Relaxed structures: NbSr on amorphous Al2O3

The learned potential PET-MAD made the oxide and the electrode by melting and quenching. DFT then relaxed the atoms toward forces of 0.1 eV/Å.

A periodic stack of oxide and electrode (Al58Nb17O87Sr16), relaxed in r2SCAN:
178
Lattice="10.5 0 0 0 10.5 0 0 0 26.1592" pbc="T T T"
O 9.024 2.696 0.031
O 0.899 7.052 0.025
Al 1.779 3.249 0.204
O 9.177 6.011 0.17
O 6.548 6.955 0.213
Al 4.895 1.582 0.338
O 3.542 2.763 0.316
O 8.904 8.577 0.417
Al 8.409 10.344 0.405
O 0.436 4.317 0.703
Al 5.18 6.044 0.912
O 2.148 9.786 0.914
O 1.143 1.741 1.204
O 3.525 6.582 1.258
Al 7.473 7.988 1.285
Al 0.051 5.889 1.437
O 6.888 9.591 1.421
Al 9.058 2.533 1.806
O 8.552 0.836 1.892
O 5.754 1.567 1.894
O 7.709 3.617 2.255
O 5.818 5.276 2.318
Al 6.938 0.261 2.732
O 1.091 6.673 2.692
Al 2.148 9.801 2.658
Al 2.801 6.845 2.846
O 7.425 7.195 2.829
Al 7.739 5.359 2.869
O 9.495 5.572 2.898
Al 1.076 1.594 2.992
Al 6.307 2.824 3.033
O 10.223 2.768 3.122
O 2.802 0.829 3.261
O 0.525 10.337 3.295
O 2.917 8.479 3.567
O 3.468 5.601 3.882
O 7.135 1.579 4.027
Al 5.295 5.318 4.023
O 5.103 3.507 4.124
O 6.401 9.602 4.126
Al 10.39 6.659 4.173
O 7.165 4.983 4.516
Al 7.2 7.935 4.512
Al 0.081 3.456 4.737
O 1.462 2.322 4.782
O 5.609 6.923 4.82
Al 0.062 9.746 4.929
Al 2.696 1.09 5.023
O 0.836 5.078 5.036
O 0.713 8.062 5.085
Al 2.61 5.26 5.418
Al 2.471 8.534 5.413
Al 5.515 10.329 5.543
O 4.367 1.283 5.599
Al 7.937 1.576 5.612
O 9.229 0.143 5.721
O 9.078 3.095 5.653
O 1.792 10.208 5.729
Al 4.934 2.994 5.828
Al 7.773 4.311 6.019
O 2.968 6.911 6.12
O 4.304 9.093 6.07
Al 4.707 7.369 6.243
O 3.729 4.218 6.316
O 6.63 2.996 6.408
O 7.397 8.226 6.385
O 6.868 0.394 6.56
Al 8.225 9.75 7.145
O 8.061 5.452 7.277
Al 7.197 6.926 7.643
O 5.407 6.85 7.735
Sr 1.069 0.326 8.778
Sr 3.533 5.211 8.9
Sr 9.839 5.777 9.163
Sr 5.137 9.065 9.195
O 7.7 7.335 9.275
Sr 7.341 1.923 9.458
Nb 8.634 9.087 9.973
Nb 3.779 2.356 10.832
Sr 6.642 6.281 11.293
Nb 0.476 8.328 11.251
Nb 1.599 3.139 11.364
Nb 3.324 7.728 11.617
Nb 5.15 0.488 11.814
Nb 10.257 0.111 11.865
Nb 2.483 0.019 12.065
Nb 1.163 5.83 12.266
Nb 7.661 10.264 12.312
Nb 3.428 4.974 12.593
Nb 5.708 3.209 12.781
Sr 9.102 3.297 13
Nb 5.406 8.833 13.321
Nb 3.407 2.427 13.712
Nb 2.248 8.164 13.727
Sr 9.104 7.638 13.919
Nb 6.097 1.206 14.374
Nb 3.885 10.382 14.712
Sr 0.588 0.702 15.179
Sr 5.24 5.741 15.33
Sr 1.341 5.21 15.901
Sr 6.944 9.34 16.652
Sr 8.039 2.869 17.129
Sr 4.228 2.264 17.558
Sr 2.689 8.774 17.71
O 4.85 5.191 18.277
O 1.98 6.406 18.355
O 9.784 7.744 18.738
O 7.91 4.598 18.854
Al 6.448 5.519 19.052
O 6.854 7.207 19.097
O 6.257 2.183 19.207
Al 3.551 6.064 19.168
O 7.29 9.53 19.293
Al 0.585 6.822 19.436
O 4.169 7.708 19.522
Al 8.352 8.052 19.639
Al 9.445 4.1 19.68
Al 6.859 0.644 19.935
Al 5.68 8.557 19.963
Sr 0.326 0.912 20.277
O 10.45 5.455 20.365
O 5.245 10.365 20.439
Al 5.809 3.167 20.651
O 5.903 5.005 20.722
O 8.313 1.085 20.81
O 4.009 2.631 20.763
O 2.985 5.394 20.786
O 1.231 7.808 20.772
O 8.791 7.914 21.387
Al 4.189 0.863 21.47
O 9.176 3.775 21.497
O 6.179 7.887 21.537
O 2.481 0.599 21.738
Al 3.121 3.848 21.769
Al 2.489 6.911 21.805
Al 5.784 6.215 22.001
Al 8.472 2.278 22.073
Al 0.077 4.857 22.137
O 1.426 3.546 22.197
Al 10.382 7.811 22.241
O 3.002 8.516 22.609
O 0.951 6.369 22.718
O 4.187 6.388 22.75
O 0.274 9.537 22.676
O 9.949 1.524 22.925
Al 7.562 8.118 22.855
Al 1.993 9.914 22.896
O 5.141 0.812 23.049
Al 5.702 2.519 23.156
O 4.135 3.564 23.277
O 6.95 6.352 23.343
O 7.854 9.883 23.314
O 7.464 2.341 23.479
Al 0.563 2.761 23.557
Al 4.315 7.902 23.629
Al 9.513 10.405 23.656
O 9.315 7.716 23.848
O 10.18 4.243 23.937
O 5.824 8.652 24.003
Al 6.207 10.348 24.25
O 2.096 10.246 24.619
O 1.341 2.201 24.968
Al 6.757 5.79 24.991
Al 4.101 3.862 25.078
Al 7.477 2.548 25.238
O 5.613 2.635 25.164
O 7.669 4.358 25.155
O 3.44 7.838 25.175
O 9.939 0.072 25.405
O 2.557 4.77 25.406
O 7.254 0.713 25.487
O 5.11 5.252 25.495
Al 9.798 7.478 25.514
Al 9.45 4.373 25.577
O 4.678 0.014 25.723
Al 3.253 9.518 25.741
Al 1.082 0.624 25.91
Al 2.51 6.469 25.871

A periodic stack of oxide and electrode (Al58Nb17O87Sr16), relaxed in r2SCAN:
178
Lattice="10.5 0 0 0 10.5 0 0 0 25.6158" pbc="T T T"
O 5.75 1.279 0.093
O 2.831 1.966 0.334
O 2.566 10.028 0.531
Al 8.887 1.602 0.565
O 7.256 7.867 0.607
Al 2.517 8.04 0.949
Al 0.716 10.093 0.91
O 0.55 3.392 1.142
O 4.388 8.183 1.25
O 5.702 3.826 1.328
Al 1.697 4.854 1.416
Al 7.085 4.952 1.443
Al 2.81 1.021 1.791
O 0.904 8.505 1.776
O 2.454 6.52 1.89
O 9.098 1.885 2.228
O 0.156 5.486 2.226
O 1.169 0.715 2.372
Al 9.848 3.825 2.376
Al 7.544 7.669 2.422
O 3 4.305 2.545
O 6.572 6.19 2.53
Al 4.516 3.493 2.659
O 8.17 4.354 2.676
Al 0.341 7.15 2.814
O 4.031 1.744 2.964
Al 4.709 8.312 3.013
O 9.096 7.531 3.329
O 6.432 8.774 3.282
Al 10.339 1.385 3.395
Al 2.863 5.849 3.62
O 10.431 3.144 3.926
O 3.958 9.658 3.981
O 5.355 4.106 4.122
Al 7.048 4.861 4.069
O 4.311 6.901 4.057
O 1.467 6.905 4.211
Al 4.483 0.844 4.436
O 9.949 0.304 4.623
O 6.267 0.718 4.824
Al 6.64 9.47 4.929
O 2.801 4.677 5.027
O 7.789 3.537 5.133
O 7.093 6.402 5.055
Al 8.81 7.205 5.175
Al 9.544 3.892 5.275
O 9.536 5.607 5.472
Al 5.431 6.818 5.521
O 8.105 8.93 5.619
Al 6.958 2.101 5.808
Al 4.357 4.083 5.811
Al 3.732 9.325 5.828
Al 1.317 7.225 5.936
O 5.381 8.577 5.904
Al 9.677 9.77 5.947
O 10.281 8.063 6.043
O 3.759 0.606 6.079
Al 1.711 4.16 6.383
O 5.417 2.723 6.455
O 0.127 3.274 6.553
O 4.933 5.571 6.619
O 2.539 8.345 6.571
O 3.119 3.35 7.047
O 1.427 5.809 7.016
O 8.032 1.801 7.135
O 10.075 0.144 7.408
Al 3.992 1.849 7.672
Al 9.821 1.941 7.686
Sr 6.692 3.833 8.389
Sr 9.925 5.732 8.413
Sr 3.346 6.069 8.545
Sr 1.474 9.861 8.714
Sr 7.791 0.242 9.303
Nb 10.175 2.618 10.428
Nb 2.173 2.217 10.485
Nb 4.622 1.532 10.622
Sr 6.233 7.26 10.723
Nb 1.354 4.843 11.341
Nb 4.273 4.199 11.418
Nb 6.843 3.185 11.488
Nb 9.149 4.555 11.785
Nb 2.829 9.905 11.813
Nb 0.623 0.411 12.12
Nb 3.071 6.437 12.257
Sr 9.982 7.817 12.335
Nb 8.671 1.521 12.54
Nb 3.182 1.593 13.098
Nb 0.644 2.839 13.327
Sr 5.861 10.018 13.594
Nb 5.612 2.832 13.682
Nb 0.975 5.235 14.036
Nb 8.43 3.657 14.107
Nb 3.312 4.19 14.077
Sr 6.072 6.085 14.126
Sr 2.305 8.472 14.885
Sr 9.066 0.745 15.98
Sr 9.194 6.894 16.468
Sr 2.955 1.618 16.77
Sr 6.6 3.421 17.089
Sr 3.415 5.535 17.593
Al 3.545 8.992 17.818
O 5.105 1.735 17.979
O 7.586 0.06 18.065
O 2.225 10.163 18.178
O 8.64 8.085 18.555
Al 6.01 0.417 18.7
O 10.148 0.868 18.777
Al 9.403 2.649 18.754
O 0.234 3.759 19.009
O 2.899 2.511 19.135
O 4.874 9.579 19.051
Al 8.897 9.895 19.076
O 5.23 4.239 19.179
Al 1.085 10.486 19.421
Al 4.635 2.554 19.597
Al 7.756 7.212 19.746
O 5.925 7.126 19.79
Al 1.679 3.494 19.862
Sr 0.827 6.818 20.131
O 10.47 9.22 20.061
O 2.587 5.012 20.199
Al 5.966 5.395 20.213
O 7.739 5.43 20.167
O 6.024 1.419 20.255
Al 4.751 8.377 20.322
O 8.295 10.365 20.738
O 8.576 2.762 20.777
O 3.126 8.184 20.972
O 1.819 0.254 21.088
Al 7.539 1.377 21.205
Al 8.665 4.446 21.347
O 8.346 7.843 21.259
O 1.225 2.989 21.54
O 4.313 3.017 21.485
Al 3.609 4.671 21.591
O 10.213 5.212 21.637
Al 9.534 9.332 21.688
O 5.219 5.46 21.849
O 5.622 8.939 21.838
Al 2.072 9.172 21.933
Al 1.074 1.395 22.242
O 0.594 8.297 22.43
Al 7.198 8.318 22.505
O 10.163 0.417 22.638
Al 0.832 4.356 22.637
Al 5.239 2.3 22.809
O 6.81 1.332 22.891
O 7.802 4.56 22.945
O 2.479 5.152 22.895
Al 4.595 9.676 23.08
O 8.476 9.229 23.294
O 2.884 9.567 23.447
O 4.403 0.913 23.488
Al 6.101 5.364 23.464
O 6.957 6.997 23.645
O 1.817 1.743 23.775
O 5.519 3.651 23.995
O 10.464 3.702 24.057
Al 0.556 7.741 24.16
Al 9.575 10.375 24.241
Al 8.796 4.265 24.417
O 9.8 6.578 24.448
O 5.684 9.269 24.428
Al 3.038 5.79 24.506
Al 6.606 0.345 24.551
Al 2.961 0.674 24.62
O 4.781 6.286 24.643
Al 8.216 7.029 24.941
O 2.134 7.29 24.916
O 0.125 9.2 25.03
Al 1.28 2.799 25.235
O 8.179 0.248 25.298
O 7.999 2.944 25.406
O 2.269 4.514 25.386
O 10.481 1.091 25.527
Al 6.132 2.903 25.507
O 7.779 5.368 25.503
Al 5.525 7.795 25.489

A periodic stack of oxide and electrode (Al58Nb17O87Sr16), relaxed in r2SCAN:
178
Lattice="10.5 0 0 0 10.5 0 0 0 26.6097" pbc="T T T"
O 8.409 8.474 0.05
O 6.345 0.192 0.234
O 0.831 1.153 0.383
O 5.802 7.56 0.474
O 8.46 2.24 0.571
Al 6.583 6.009 0.649
Al 6.774 8.992 0.696
Al 9.513 7.273 0.772
Al 2.485 1.331 1.105
Al 3.557 6.193 1.207
Al 10.016 1.905 1.349
O 5.064 5.103 1.299
Al 2.008 8.832 1.412
Al 7.284 1.091 1.615
O 8.086 6.462 1.684
O 0.535 7.793 1.679
O 3.151 2.759 1.877
O 6.081 2.277 2.109
Al 4.835 3.456 2.203
O 2.293 5.336 2.219
O 3.277 7.78 2.202
O 2.226 10.426 2.247
O 7.057 9.676 2.328
O 0.381 3.023 2.441
O 9.028 0.883 2.457
Al 1.13 6.505 2.875
Al 2.264 3.602 3.191
O 10.141 5.673 3.182
Al 8.447 6.072 3.345
O 4.115 4.057 3.745
Al 10.062 3.872 3.819
Al 7.026 9.042 3.942
Al 2.029 0.255 3.997
Al 3.581 7.961 4.029
Al 9.324 0.732 4.149
O 8.259 4.459 4.132
O 2.553 1.889 4.344
O 1.68 7.418 4.288
O 8.074 7.533 4.31
O 5.462 8.28 4.321
O 1.207 4.241 4.566
O 3.191 9.615 4.715
O 0.361 10.38 4.662
O 9.733 2.32 4.827
O 7.757 0.07 4.863
Al 4.391 4.886 5.242
O 3.899 6.611 5.289
O 5.382 1.997 5.747
Al 3.651 2.095 5.742
O 6.031 5.359 5.731
Al 7.586 4.451 5.803
Al 5.486 7.338 5.882
Al 1.107 7.405 5.958
Al 6.861 1.165 6.089
Al 8.447 7.311 6.086
O 9.97 8.165 6.229
O 3.305 3.834 6.294
Al 1.562 4.339 6.276
Al 0.187 9.809 6.399
Al 3.298 9.726 6.519
Al 9.665 2.288 6.607
O 7.864 2.748 6.568
O 8.664 5.64 6.555
O 6.961 7.986 6.701
O 1.728 8.913 6.786
O 3.083 0.909 6.946
O 1.384 5.976 6.908
O 4.582 8.617 7.033
O 0.429 3.353 7.217
O 10.003 0.665 7.26
O 6.698 0.273 7.594
Al 6.165 9.069 8.03
Sr 3.24 6.704 8.51
Sr 5.796 2.735 8.676
Sr 9.854 5.186 8.729
Sr 1.661 1.838 8.992
Sr 8.574 10.494 9.66
Sr 6.436 6.392 10.864
Sr 4.6 9.913 11.086
Sr 1.226 7.59 11.595
Nb 3.363 4.613 11.875
Nb 7.852 3.244 12.027
Nb 0.497 3.896 12.059
Nb 5.445 2.657 12.152
Nb 2.743 2.133 12.377
Nb 10.313 1.283 12.453
Nb 7.574 0.703 13.133
Nb 9.883 9.529 13.684
Sr 8.918 6.345 13.762
Nb 1.987 10.368 13.785
Nb 6.039 4.666 13.938
Nb 1.791 4.809 14.031
Sr 4.059 7.481 14.092
Nb 4.644 0.747 14.168
Nb 9.323 3.202 14.223
Nb 3.96 3.406 14.767
Nb 1.624 2.118 14.91
Nb 6.764 2.34 14.971
Nb 9.607 0.871 15.324
Sr 7.016 9.183 15.902
Sr 0.44 8.484 16.814
Sr 3.597 0.544 17.335
Sr 7.04 4.957 17.289
Sr 3.35 5.723 17.367
Sr 0.228 3.272 17.587
Al 8.543 9.962 18.924
Al 8.244 2.152 19.233
O 10.414 8.978 19.244
O 9.661 0.866 19.405
O 2.452 9.906 19.37
O 7.193 0.68 19.644
O 6.859 6.157 19.603
O 6.941 3.572 19.684
O 3.097 6.694 19.653
O 4.639 1.531 19.809
O 5.161 8.928 19.85
Al 0.74 0.006 19.868
O 1.387 2.077 19.901
Al 3.324 8.471 20.004
O 9.321 3.492 20.092
O 9.566 6.144 20.137
O 3.656 3.831 20.17
Al 5.694 0.118 20.339
Al 5.378 3.168 20.296
Al 8.113 5.016 20.314
Al 6.527 7.734 20.273
O 8.055 8.652 20.29
Al 3.043 2.099 20.414
Al 9.669 7.875 20.359
Al 2.817 5.338 20.78
Al 0.351 3.174 20.89
O 1.134 4.801 21.165
O 0.857 10.238 21.64
O 3.05 8.263 21.768
Al 10.218 5.864 21.938
O 0.114 7.633 21.892
O 6.025 7.473 22.015
O 5.449 0.139 22.073
O 3.009 1.525 22.075
O 5.439 3.043 22.061
O 8.288 5.431 22.087
O 3.76 5.587 22.292
O 0.356 2.516 22.508
Al 4.304 7.269 22.644
Al 1.439 8.666 22.637
Al 1.457 0.954 22.821
Al 4.612 1.625 22.928
Al 7.149 6.43 23.056
Al 4.825 4.356 23.164
Al 5.616 9.672 23.617
O 0.037 5.296 23.663
O 5.892 5.518 23.794
O 1.934 9.958 23.844
O 3.924 3.092 23.985
O 1.801 7.375 24.044
Al 0.277 3.422 24.086
O 4.421 8.324 24.095
O 8.383 7 24.224
O 7.165 9.366 24.187
O 4.878 0.589 24.364
O 1.323 1.737 24.549
O 9.202 3.629 24.886
Al 8.597 8.753 24.865
O 10.037 9.703 24.923
Al 9.068 5.496 24.984
Al 1.335 5.978 25.111
Al 2.942 8.201 25.136
Al 2.71 2.745 25.16
O 1.65 4.171 25.169
Al 1 10.498 25.378
O 6.254 2.695 25.528
Al 5.335 1.309 25.891
Al 7.786 3.291 25.932
O 7.634 5.085 26.147
O 10.28 6.266 26.1
O 2.81 6.66 26.23
O 3.542 1.629 26.305
O 2.202 9.346 26.339

A periodic stack of oxide and electrode (Al58Nb17O87Sr16), relaxed in r2SCAN:
178
Lattice="10.5 0 0 0 10.5 0 0 0 25.8831" pbc="T T T"
O 8.02 0.382 0.142
Al 1.827 4.111 0.078
Al 4.55 5.061 0.452
Al 7.314 7.007 0.537
O 4.222 0.741 0.716
O 5.565 6.471 0.674
O 2.834 5.316 0.847
O 3.397 8.558 1.017
O 4.875 3.346 1.08
Al 1.711 7.72 1.255
Al 2.514 10.246 1.262
Al 0.313 2.138 1.386
Al 6.627 3.132 1.438
O 0.304 6.418 1.378
O 6.796 8.493 1.507
O 0.938 3.758 1.593
Al 5.036 8.038 1.726
Al 8.173 0.641 1.841
O 1.799 1.297 1.961
O 1.146 9.271 2.09
O 6.64 1.462 2.209
Al 5.008 0.824 2.325
O 9.428 1.84 2.402
O 8.021 6.596 2.384
Al 1.717 5.214 2.487
O 6.937 4.315 2.573
O 8.873 9.79 2.625
O 2.325 6.909 2.819
O 4.983 9.629 2.836
Al 9.744 6.333 2.891
Al 7.972 8.323 2.977
Al 2.425 2.371 3.224
O 2.888 4.085 3.324
O 5.045 6.872 3.253
O 4.047 1.679 3.61
Al 6.494 5.623 3.563
Al 0.011 9.366 3.607
O 0.386 5.333 3.835
O 9.635 7.828 3.794
Al 3.466 7.143 4.113
Al 9.704 1.889 4.163
O 0.993 2.296 4.337
O 7.007 8.336 4.513
Al 5.503 9.247 4.475
O 9.829 0.225 4.787
O 8.111 2.405 4.81
Al 3.814 4.445 4.802
O 5.527 4.63 4.82
O 7.692 5.659 4.994
O 1.228 8.986 5.001
O 3.968 8.577 5.089
O 5.707 0.311 5.242
O 2.855 5.887 5.245
Al 4.434 1.675 5.454
Al 1.035 5.481 5.518
Al 7.22 3.945 5.666
Al 7.087 1.292 5.81
Al 2.69 9.598 5.8
O 2.881 0.812 5.926
O 3.347 3.139 5.878
Al 7.539 7.191 5.959
Al 1.642 2.349 6.055
O 5.923 2.544 6.297
O 0.86 3.987 6.444
Al 9.665 0.289 6.571
Al 0.733 8.322 6.641
O 0.492 6.638 6.682
O 0.232 1.654 7.005
O 8.015 0.562 7.058
O 8.329 3.699 7.058
O 2.281 8.882 7.349
O 10.118 9.371 7.448
Al 10.002 3.43 7.637
Sr 4.29 3.78 8.349
Sr 4.283 8.195 8.57
Sr 7.429 2.118 9.042
Sr 8.234 8.7 9.036
Sr 0.922 5.979 9.18
Sr 1.228 0.193 9.277
Nb 6.353 5.79 10.682
Nb 4.147 0.822 10.849
Nb 2.719 3.423 11.331
Nb 3.761 5.96 11.457
Nb 5.417 3.366 11.749
Nb 5.238 8.337 11.697
Sr 9.29 4.069 11.843
Nb 0.175 7.486 12.047
Nb 6.077 0.371 12.204
Nb 7.927 7.554 12.212
Nb 2.456 8.644 12.174
Sr 9.505 0.179 12.716
Nb 3.217 1.737 13.088
Nb 6.113 5.784 13.288
Nb 1.711 5.921 13.277
Nb 3.735 4.443 13.993
Nb 4.171 9.89 14.065
Nb 6.566 8.678 14.222
Nb 4.016 7.312 14.287
Sr 6.268 2.29 14.956
Sr 9.135 6.016 15.136
Sr 0.918 8.923 15.207
Sr 1.2 2.57 15.577
Sr 6.144 6.35 17.26
Sr 2.016 6.249 17.503
Sr 8.245 0.021 17.585
Sr 4.222 9.686 17.644
Al 9.309 7.576 17.939
O 8.552 5.934 18.072
O 2.723 0.771 18.807
O 10.328 0.815 18.818
O 1.514 8.639 19.078
O 7.736 2.003 19.169
O 8.449 8.54 19.16
Al 1.238 10.371 19.26
O 5.74 7.921 19.351
O 4.809 3.157 19.649
Al 8.779 5.099 19.571
Al 9.4 1.995 19.698
O 9.953 3.707 19.677
Al 3.373 2.048 19.774
O 3.231 6.195 19.92
Al 6.528 2.905 20.044
O 0.678 6.139 20.025
O 2.41 3.543 20.114
O 7.203 4.523 20.165
Al 7.128 8.598 20.324
Al 0.928 4.418 20.377
Al 1.842 7.519 20.437
Al 4.603 7.257 20.496
Al 3.949 4.561 20.566
O 3.433 8.517 20.891
O 6.989 10.164 20.977
O 1.387 0.043 21.076
O 8.779 6.117 21.066
O 5.226 5.733 21.213
O 3.835 1.133 21.305
O 9.31 1.358 21.395
Al 7.043 5.812 21.544
Al 3.047 10.062 21.616
O 6.411 2.22 21.732
Al 7.622 0.906 21.933
O 6.713 7.64 21.882
Al 10.282 6.328 22.02
O 0.586 4.672 22.07
Al 0.247 0.745 22.218
O 4.151 3.819 22.248
O 1.011 7.675 22.169
Al 4.755 2.163 22.434
O 0.939 2.115 23.156
O 6.83 5.086 23.192
Al 4.961 5.109 23.279
O 2.966 9.531 23.287
Al 0.219 3.718 23.468
O 9.525 6.136 23.623
Al 6.007 7.891 23.589
O 0.354 10.21 23.636
O 7.857 0.674 23.668
O 4.706 6.78 23.679
Al 1.351 8.701 23.724
O 9.036 3.351 23.834
O 4.459 1.479 24.048
Al 8.231 4.901 24.265
O 5.526 9.542 24.299
Al 3.941 10.302 24.638
Al 1.177 1.154 24.68
O 4.5 4.234 24.766
O 7.394 8.063 24.797
Al 7.249 9.873 24.824
Al 8.497 1.906 24.946
O 0.699 4.75 24.856
O 1.022 7.701 25.213
Al 10.298 6.31 25.319
O 2.371 2.564 25.399
O 2.22 10.418 25.404
Al 4.171 2.49 25.512
O 10.279 1.73 25.646
O 7.466 3.052 25.798
O 8.518 5.822 25.787

A periodic stack of oxide and electrode (Al58Nb17O87Sr16), relaxed in r2SCAN:
178
Lattice="10.5 0 0 0 10.5 0 0 0 25.169" pbc="T T T"
O 7.622 8.699 0.399
Al 9.988 3.595 0.54
O 2.039 6.112 0.67
O 6.981 5.914 0.879
Al 0.392 6.545 0.879
O 1.28 3.468 1.179
O 4.379 2 1.313
O 9.217 2.15 1.338
O 4.245 4.861 1.377
O 6.665 3.446 1.52
O 9.919 5.152 1.507
O 2.554 9.813 1.494
Al 5.062 0.19 1.623
O 6.822 0.533 1.567
Al 10.131 0.611 1.64
Al 7.571 2.032 1.995
Al 2.919 5.783 2.124
O 5.568 8.914 2.089
Al 5.001 3.422 2.153
O 0.484 7.742 2.199
Al 7.391 9.332 2.214
O 9.308 9.672 2.25
O 1.013 1.29 2.382
Al 1.956 8.575 2.59
Al 7.045 6.094 2.658
O 3.224 7.405 2.84
O 7.926 7.612 2.844
Al 1.411 3.087 2.918
Al 2.515 0.609 3.044
Al 9.598 4.868 3.239
O 4.278 0.358 3.294
Al 4.859 7.926 3.344
Al 9.567 8.015 3.327
O 7.884 4.772 3.499
O 2.162 4.882 3.471
O 5.559 6.309 3.603
O 7.681 2.057 3.74
O 10.38 3.399 3.781
O 2.559 2.2 3.921
O 5.37 3.621 3.86
O 1.684 9.724 3.932
O 9.97 6.309 4.046
Al 7.741 0.371 4.533
Al 7.232 3.562 4.684
O 4.807 8.839 4.862
Al 4.848 0.137 4.979
Al 4.887 4.938 4.992
O 9.658 0.66 5.057
O 9.975 8.451 5.061
Al 0.441 9.899 5.238
Al 9.984 2.401 5.255
Al 2.312 5.346 5.262
O 3.783 6.368 5.535
O 6.356 0.734 5.661
Al 2.64 2.388 5.676
Al 9.985 6.756 5.743
O 3.38 3.991 5.759
O 8.551 3.152 5.935
O 6.345 4.593 5.948
O 3.549 0.863 6.056
O 0.957 2.596 6.22
Al 4.647 7.772 6.245
O 1.03 6.004 6.262
O 8.734 6.12 6.756
O 1.222 9.905 6.771
O 6.117 7.223 6.95
Al 7.033 5.734 7.253
O 3.788 8.764 7.411
Al 2.831 10.327 7.483
Sr 6.512 2.197 7.715
Sr 9.883 4.263 7.878
Sr 2.282 6.986 8.336
Sr 10.145 10.428 8.541
Sr 6.189 8.564 8.965
Nb 4.885 4.716 9.508
Sr 2.097 2.654 9.952
Nb 7.057 4.48 10.558
Sr 9.57 7.311 10.939
Sr 3.244 9.834 10.908
Nb 8.623 1.681 11.345
Nb 4.821 6.531 11.335
Nb 5.984 1.666 11.419
Nb 2.306 5.563 11.573
Nb 9.456 4.157 11.741
Nb 4.488 3.673 11.986
Nb 7.309 9.781 12.054
Nb 6.774 6.066 12.925
Nb 1.537 4.023 13.176
Nb 5.166 8.41 13.165
Nb 6.909 3.356 13.441
Sr 0.39 10.342 13.405
Nb 2.798 7.5 13.467
Nb 7.597 0.765 13.916
Nb 9.483 2.85 13.872
Nb 4.165 5.336 14.129
Sr 4.147 1.101 14.509
Sr 9.861 6.346 14.626
Sr 6.099 7.41 16.209
Sr 1.34 3.556 16.367
Sr 7.299 3.604 16.922
Sr 2.351 7.805 16.861
Al 4.19 4.818 17.071
Sr 9.816 0.27 17.407
O 5.481 5.415 18.134
O 2.985 4.053 18.157
Al 9.789 5.389 18.256
O 4.215 8.555 18.311
O 8.436 2.233 18.631
O 8.079 5.147 18.688
O 7.109 10.24 18.808
O 6.816 7.774 18.888
Al 5.643 9.238 18.952
O 0.282 3.851 19.105
O 9.772 8.888 19.074
Al 6.684 5.997 19.238
O 1.91 7.756 19.212
O 0.552 1.233 19.417
Al 2.044 3.654 19.524
Al 8.117 8.864 19.453
Al 7.294 1.328 19.635
Al 9.744 2.334 19.878
O 10.11 6.228 19.866
Al 0.36 7.796 19.927
Al 3.352 8.476 19.958
O 5.809 1.992 20.191
O 2.76 2.264 20.481
O 4.919 9.649 20.48
Al 1.655 0.864 20.679
O 8.671 0.913 20.704
O 2.371 9.758 20.821
O 1.92 4.851 20.879
Al 0.127 4.96 20.958
Al 4.424 2.423 21.133
O 6.497 6.113 21.094
O 7.839 8.778 21.175
O 3.65 7.27 21.309
O 10.026 3.313 21.379
O 4.589 4.203 21.494
Al 3.326 5.547 21.63
O 0.41 7.941 21.767
Al 6.765 7.66 22.015
Al 5.261 10.274 22.107
Al 8.503 10.34 22.123
Al 6.194 4.683 22.176
O 0.813 0.437 22.276
O 7.523 3.522 22.263
Al 1.467 9.254 22.274
O 6.842 0.375 22.528
O 9.883 5.529 22.535
O 4.415 1.321 22.575
O 5.419 8.588 22.756
Al 9.287 3.825 22.936
Al 9.569 7.273 23.02
Al 7.314 1.953 23.144
O 9.24 9.163 23.221
O 8.982 1.418 23.28
O 3.243 5.952 23.326
Al 3.939 7.652 23.287
O 7.668 7.043 23.393
O 2.617 8.945 23.624
Al 0.184 1.159 23.798
O 5.813 4.938 23.892
O 0.336 3.041 24.081
O 6.284 2.468 24.411
O 3.563 3.45 24.358
O 1.987 1.174 24.536
Al 4.613 1.907 24.527
O 8.619 4.034 24.607
Al 4.169 5.287 24.704
O 4.859 7.128 24.784
O 10.111 7.443 24.764
Al 1.999 2.912 24.859
O 4.521 0.106 24.991
Al 6.666 7.303 24.956
Al 9.248 9.047 24.991
Al 2.823 10.167 24.956
Al 6.937 4.261 25.13
O 10.303 10.491 25.159
